Relaxed structures: Pm-3m ScPt3(110) on F-43m BP(110)

2 cells of ScPt3(110) on 3 of BP(110), with [1-10] along [1-1-2]; the film is strained by −1.3% and −1.3% in the plane and +1.4% along its normal. The learned potential PET-MAD placed the film on the substrate, for up to three pairs of terminations. DFT then relaxed up to 6 Å on each side of the interface, with the rest of the substrate held and the rest of the film rigid, and the same atoms of each slab alone.

The interface (42 B, 42 P, 30 Pt and 10 Sc atoms), relaxed in r2SCAN+rVV10:
124
Lattice="3.201 4.527 0 -6.4021 4.527 0 0 0 50.4" pbc="T T F"
P 0 1.087 7.531
P -3.201 5.614 7.531
P 0 5.614 7.531
B -1.599 2.029 8.002
B -4.801 6.556 8.002
B -1.599 6.556 8.002
B 0 0.004 9.25
B -3.201 4.531 9.25
B 0 4.531 9.25
P -4.801 3.427 9.272
P -1.6 3.427 9.272
P 1.601 3.427 9.272
P 0.001 1.128 10.87
B -1.599 2.262 10.883
P -3.2 5.655 10.87
P 0.001 5.655 10.87
B -4.801 6.789 10.883
B -1.6 6.789 10.883
B 0 0 12.476
P -4.802 3.395 12.476
P -1.601 3.395 12.476
P 1.601 3.395 12.476
B -3.201 4.527 12.476
B 0 4.527 12.476
P 0 1.132 14.077
B -1.6 2.264 14.077
B 1.6 2.263 14.077
P -3.201 5.659 14.077
P 0 5.659 14.077
B -1.601 6.79 14.077
B 0 0 15.677
P -4.802 3.395 15.677
P -1.601 3.395 15.677
P 1.601 3.395 15.677
B -3.201 4.527 15.677
B 0 4.527 15.677
P 0 1.132 17.278
B -1.6 2.264 17.278
B 1.6 2.263 17.278
P -3.201 5.659 17.278
P 0 5.659 17.278
B -1.601 6.79 17.278
B 0 0 18.878
P -4.802 3.395 18.878
P -1.601 3.395 18.878
P 1.601 3.395 18.878
B -3.201 4.527 18.878
B 0 4.527 18.878
P 0 1.132 20.479
B -1.6 2.264 20.479
B 1.6 2.263 20.479
P -3.201 5.659 20.479
P 0 5.659 20.479
B -1.601 6.79 20.479
B 0 0 22.079
P -4.802 3.395 22.079
P -1.601 3.395 22.079
P 1.601 3.395 22.079
B -3.201 4.527 22.079
B 0 4.527 22.079
P -0.003 1.134 23.672
B -1.601 2.262 23.672
B 1.597 2.265 23.677
P -3.203 5.66 23.686
P -0.001 5.657 23.691
B -1.602 6.79 23.685
B -0.003 0.002 25.264
P -4.812 3.407 25.281
P -1.604 3.394 25.268
P 1.603 3.395 25.283
B -3.196 4.512 25.279
B -0.014 4.536 25.312
P -0.003 1.143 26.848
B -1.613 2.249 26.834
P -3.182 5.602 26.903
P -0.038 5.709 26.93
B -4.775 6.715 26.852
B -1.628 6.841 26.891
P 1.609 3.488 28.257
B -0.001 4.427 28.351
B -0.112 0.126 28.47
P -1.502 3.263 28.482
B -2.82 4.693 28.608
P -1.985 7.767 28.604
Pt -0.687 1.6 30.112
Pt -2.279 6.09 30.181
Pt -3.814 3.85 30.273
Pt 0.859 3.771 30.363
Sc 0.149 6.093 31.6
Sc -3.103 8.376 31.606
Pt -4.696 6.072 31.686
Pt -1.484 3.85 31.756
Pt -0.681 1.557 33.042
Pt -2.285 6.129 33.029
Pt -3.887 3.82 33.057
Pt 0.93 3.831 33.08
Sc -1.491 3.831 34.482
Sc -4.678 6.084 34.473
Pt 0.114 6.082 34.467
Pt -3.08 8.356 34.471
Pt -0.684 1.561 35.892
Pt -3.885 3.824 35.892
Pt 0.917 3.824 35.892
Pt -2.284 6.088 35.892
Pt -1.484 3.824 37.317
Pt -4.685 6.088 37.317
Sc 0.117 6.088 37.317
Sc -3.084 8.351 37.317
Pt -0.686 1.558 38.721
Pt -3.887 3.822 38.721
Pt 0.92 3.828 38.721
Pt -2.281 6.092 38.721
Sc -1.484 3.825 40.124
Sc -4.686 6.088 40.124
Pt 0.119 6.089 40.174
Pt -3.082 8.353 40.174
Pt -0.693 1.547 41.644
Pt -3.894 3.81 41.644
Pt 0.927 3.84 41.642
Pt -2.274 6.103 41.642
Pt -1.482 3.823 42.812
Pt -4.683 6.087 42.812
Sc 0.117 6.088 42.895
Sc -3.084 8.352 42.895

The strained slab of Pm-3m ScPt3(110) alone (30 Pt and 10 Sc atoms), relaxed in r2SCAN+rVV10:
40
Lattice="3.201 4.527 0 -6.4021 4.527 0 0 0 25.6" pbc="T T F"
Pt -0.715 1.558 6.523
Pt -3.916 3.822 6.523
Pt 0.916 3.865 6.523
Pt -2.285 6.128 6.523
Sc 0.1 6.106 7.803
Sc -3.101 8.369 7.803
Pt -1.501 3.842 7.866
Pt -4.702 6.106 7.866
Pt -0.697 1.585 9.277
Pt -3.898 3.848 9.277
Pt 0.895 3.836 9.277
Pt -2.306 6.1 9.277
Sc -1.502 3.842 10.678
Sc -4.703 6.105 10.678
Pt 0.098 6.105 10.675
Pt -3.103 8.369 10.675
Pt -0.702 1.578 12.072
Pt -3.903 3.841 12.072
Pt 0.898 3.841 12.072
Pt -2.303 6.105 12.072
Pt -1.502 3.841 13.497
Pt -4.704 6.105 13.497
Sc 0.098 6.105 13.497
Sc -3.103 8.368 13.497
Pt -0.705 1.576 14.901
Pt -3.905 3.839 14.901
Pt 0.902 3.845 14.901
Pt -2.299 6.109 14.901
Sc -1.503 3.842 16.304
Sc -4.704 6.106 16.304
Pt 0.1 6.107 16.353
Pt -3.101 8.37 16.353
Pt -0.712 1.564 17.823
Pt -3.913 3.828 17.823
Pt 0.909 3.857 17.822
Pt -2.292 6.12 17.822
Pt -1.501 3.841 18.992
Pt -4.702 6.104 18.992
Sc 0.099 6.106 19.075
Sc -3.102 8.369 19.075

The interface (42 B, 42 P, 30 Pt and 10 Sc atoms), relaxed in r2SCAN+rVV10:
124
Lattice="3.201 4.527 0 -6.4021 4.527 0 0 0 50.4" pbc="T T F"
P 0 1.087 7.422
P -3.201 5.614 7.422
P 0 5.614 7.422
B -1.599 2.029 7.893
B -4.801 6.556 7.893
B -1.599 6.556 7.893
B 0 0.004 9.14
B -3.201 4.531 9.14
B 0 4.531 9.14
P -4.801 3.427 9.163
P -1.6 3.427 9.163
P 1.601 3.427 9.163
P 0.001 1.128 10.76
B -1.599 2.262 10.773
P -3.2 5.655 10.76
P 0.001 5.655 10.76
B -4.801 6.789 10.773
B -1.6 6.789 10.773
B 0 0 12.367
P -4.802 3.395 12.367
P -1.601 3.395 12.367
P 1.601 3.395 12.367
B -3.201 4.527 12.367
B 0 4.527 12.367
P 0 1.132 13.967
B -1.6 2.264 13.967
B 1.6 2.263 13.967
P -3.201 5.659 13.967
P 0 5.659 13.967
B -1.601 6.79 13.967
B 0 0 15.568
P -4.802 3.395 15.568
P -1.601 3.395 15.568
P 1.601 3.395 15.568
B -3.201 4.527 15.568
B 0 4.527 15.568
P 0 1.132 17.168
B -1.6 2.264 17.168
B 1.6 2.263 17.168
P -3.201 5.659 17.168
P 0 5.659 17.168
B -1.601 6.79 17.168
B 0 0 18.769
P -4.802 3.395 18.769
P -1.601 3.395 18.769
P 1.601 3.395 18.769
B -3.201 4.527 18.769
B 0 4.527 18.769
P 0 1.132 20.369
B -1.6 2.264 20.369
B 1.6 2.263 20.369
P -3.201 5.659 20.369
P 0 5.659 20.369
B -1.601 6.79 20.369
B 0 0 21.97
P -4.802 3.395 21.97
P -1.601 3.395 21.97
P 1.601 3.395 21.97
B -3.201 4.527 21.97
B 0 4.527 21.97
P -0.003 1.13 23.582
B -1.592 2.272 23.569
B 1.599 2.261 23.567
P -3.194 5.668 23.562
P 0.008 5.667 23.579
B -1.594 6.798 23.573
B -3.182 4.533 25.146
P -4.795 3.416 25.176
P -1.582 3.408 25.17
P 1.595 3.393 25.172
B 0.01 4.551 25.193
B -3.207 9.044 25.19
P -3.172 5.677 26.747
B -4.809 6.707 26.725
P -0.017 1.109 26.823
B -1.579 2.284 26.761
P 0.015 5.727 26.805
B -1.58 6.836 26.778
P 1.58 3.403 28.219
B -3.157 4.468 28.189
B 0.041 4.536 28.296
P -1.534 3.424 28.374
B 3.145 4.474 28.414
P -1.625 7.92 28.478
Pt 1.576 4.471 30.242
Pt -1.39 6.335 30.191
Sc -0.024 2.132 30.311
Sc -3.108 4.158 30.546
Pt -5.584 4.305 31.709
Pt -3.913 6.565 31.681
Pt -2.314 1.992 31.838
Pt -0.707 4.287 31.83
Sc -1.555 6.582 33.142
Pt 0.115 2.024 33.164
Pt -3.141 4.303 33.209
Sc 1.705 4.269 33.209
Pt -2.313 2.036 34.636
Pt -5.509 4.298 34.634
Pt -0.72 4.289 34.639
Pt -3.921 6.551 34.627
Sc 0.085 2.029 36.024
Sc -3.116 4.293 36.024
Pt 1.686 4.293 36.024
Pt -1.516 6.556 36.024
Pt -2.316 2.029 37.449
Pt -5.517 4.293 37.449
Pt -0.715 4.293 37.449
Pt -3.916 6.556 37.449
Pt 0.086 2.03 38.847
Pt -3.115 4.293 38.847
Sc 1.688 4.292 38.842
Sc -1.513 6.556 38.842
Pt -2.314 2.029 40.236
Pt -5.515 4.292 40.236
Pt -0.71 4.295 40.235
Pt -3.911 6.559 40.235
Sc 0.091 2.031 41.719
Sc -3.11 4.294 41.719
Pt 1.691 4.295 41.653
Pt -1.51 6.559 41.653
Pt -2.296 2.051 42.996
Pt -5.497 4.314 42.996
Pt -0.721 4.28 42.996
Pt -3.922 6.544 42.996

The strained slab of Pm-3m ScPt3(110) alone (30 Pt and 10 Sc atoms), relaxed in r2SCAN+rVV10:
40
Lattice="3.201 4.527 0 -6.4021 4.527 0 0 0 25.6" pbc="T T F"
Sc 0.133 2.112 6.52
Sc -3.068 4.375 6.52
Pt 1.734 4.375 6.632
Pt -1.467 6.638 6.632
Pt -2.254 2.131 7.763
Pt -5.455 4.394 7.764
Pt -0.681 4.356 7.763
Pt -3.882 6.619 7.763
Pt 0.133 2.112 9.247
Pt -3.068 4.375 9.247
Sc 1.733 4.375 9.297
Sc -1.468 6.639 9.297
Pt -2.264 2.118 10.695
Pt -5.465 4.381 10.695
Pt -0.672 4.369 10.695
Pt -3.873 6.632 10.695
Sc 0.133 2.111 12.103
Sc -3.068 4.375 12.103
Pt 1.733 4.375 12.103
Pt -1.468 6.638 12.103
Pt -2.268 2.111 13.528
Pt -5.469 4.375 13.528
Pt -0.668 4.375 13.528
Pt -3.869 6.638 13.528
Pt 0.134 2.112 14.926
Pt -3.067 4.375 14.926
Sc 1.736 4.374 14.921
Sc -1.465 6.637 14.921
Pt -2.267 2.111 16.315
Pt -5.468 4.374 16.315
Pt -0.662 4.377 16.314
Pt -3.863 6.64 16.314
Pt 1.739 4.377 17.732
Pt -1.462 6.641 17.732
Sc 0.138 2.113 17.798
Sc -3.063 4.376 17.798
Pt -2.248 2.133 19.075
Pt -5.45 4.396 19.075
Pt -0.673 4.362 19.075
Pt -3.874 6.625 19.075
